Relaxed surfaces of Fe4AuPd3 (I4/mmm)

Miller indices refer to the conventional cell with roughly a = 5.4 Å, c = 7.7 Å. A slab's termination, or an adsorbate's site, needn't be the most stable one. Unless it was free, the lattice is the bulk crystal's, which may come from another functional.

A (101) slab (3 Au, 12 Fe and 9 Pd atoms, net moment 41.4 μB), relaxed in r2SCAN with the first 8 atoms held:
24
Lattice="5.4085 0 0 -2.7018 4.6853 0 0 0 25.3216" pbc="T T F"
Fe -0.002 1.564 11.557
Au 2.702 1.564 11.557
Pd -1.353 3.906 11.557
Fe 1.351 3.906 11.557
Fe 2.699 0.003 13.765
Pd 5.404 0.003 13.765
Pd 1.348 2.345 13.765
Fe 4.053 2.345 13.765
Au -2.679 4.672 7.041
Pd 1.411 2.309 7.153
Fe -1.354 2.353 7.265
Fe -0.008 4.683 7.265
Fe 1.362 0.762 9.299
Fe 2.727 3.125 9.299
Pd 4.077 0.769 9.358
Pd 0.03 3.107 9.375
Fe 1.328 0.793 16.018
Pd 4.031 0.796 15.962
Au -0.02 3.136 15.964
Fe 2.683 3.139 16.018
Fe 0.004 1.542 18.104
Fe 1.373 3.911 18.104
Pd 2.652 1.592 18.174
Pd -1.411 3.94 18.183

A (110) slab (3 Au, 12 Fe and 9 Pd atoms, net moment 41.4 μB), relaxed in r2SCAN with the first 8 atoms held:
24
Lattice="5.4085 0 0 0.0048 5.4085 0 0 0 23.8452" pbc="T T F"
Pd 0 0 10.966
Fe 2.704 0 10.966
Fe 0.002 2.704 10.966
Au 2.707 2.704 10.966
Pd 1.353 1.352 12.879
Fe 4.058 1.352 12.879
Fe 1.356 4.056 12.879
Pd 4.06 4.056 12.879
Au 0 0 7.064
Pd 2.707 2.704 7.167
Fe 2.704 0 7.288
Fe 0.002 2.704 7.288
Pd 1.349 1.348 9.049
Fe 4.06 1.349 9.02
Fe 1.353 4.059 9.02
Pd 4.064 4.061 9.049
Au 0 0 14.803
Fe 2.704 0 14.835
Fe 0.002 2.704 14.835
Pd 2.707 2.704 14.786
Fe 3.991 1.419 16.571
Fe 1.422 3.99 16.571
Pd 1.355 1.354 16.722
Pd 4.058 4.054 16.722

A (100) slab (4 Au, 16 Fe and 12 Pd atoms, net moment 55.2 μB), relaxed in r2SCAN with the first 16 atoms held:
32
Lattice="5.4109 0 0 0 7.6453 0 0 0 23.749" pbc="T T F"
Fe 1.353 1.911 9.845
Fe 4.058 1.911 9.845
Fe 1.353 5.734 9.845
Fe 4.058 5.734 9.845
Au 0 0 11.198
Pd 2.705 0 11.198
Pd 0 3.823 11.198
Pd 2.705 3.823 11.198
Fe 1.353 1.911 12.551
Fe 4.058 1.911 12.551
Fe 1.353 5.734 12.551
Fe 4.058 5.734 12.551
Pd 0 0 13.904
Pd 2.705 0 13.904
Pd 0 3.823 13.904
Au 2.705 3.823 13.904
Fe 1.336 1.865 7.376
Fe 4.075 1.865 7.376
Fe 1.336 5.78 7.376
Fe 4.075 5.78 7.376
Pd 0 0 8.432
Pd 2.705 0 8.447
Pd 0 3.823 8.412
Au 2.705 3.823 8.371
Fe 1.328 1.888 15.225
Fe 4.083 1.888 15.225
Fe 1.328 5.758 15.225
Fe 4.083 5.758 15.225
Pd 0 3.823 16.547
Pd 2.705 0 16.575
Pd 2.705 3.823 16.557
Au 0 0 16.688

A (112) slab (4 Au, 16 Fe and 12 Pd atoms, net moment 54.9 μB), relaxed in r2SCAN with the first 16 atoms held:
32
Lattice="5.4085 0 0 0 7.6521 0 0 0 23.7448" pbc="T T F"
Au 0 0 9.844
Fe 2.704 0 9.844
Pd 0 3.826 9.844
Fe 2.704 3.826 9.844
Fe 1.351 1.913 11.196
Pd 4.055 1.913 11.196
Fe 1.351 5.739 11.196
Pd 4.055 5.739 11.196
Pd 2.702 0 12.548
Fe 5.406 0 12.548
Au 2.702 3.826 12.548
Fe 5.406 3.826 12.548
Pd 1.348 1.913 13.901
Fe 4.053 1.913 13.901
Pd 1.348 5.739 13.901
Fe 4.053 5.739 13.901
Au 2.815 3.826 7.138
Pd 2.875 0 7.237
Fe 0.023 0 7.258
Fe 0.005 3.826 7.323
Pd 1.352 1.909 8.424
Pd 1.352 5.743 8.424
Fe 4.064 1.925 8.467
Fe 4.064 5.727 8.467
Fe 2.767 0 15.214
Fe 2.67 3.826 15.277
Pd 5.348 3.826 15.265
Au 0.077 0 15.417
Fe 1.357 2.054 16.444
Fe 1.357 5.599 16.444
Pd 3.881 1.928 16.508
Pd 3.881 5.725 16.508
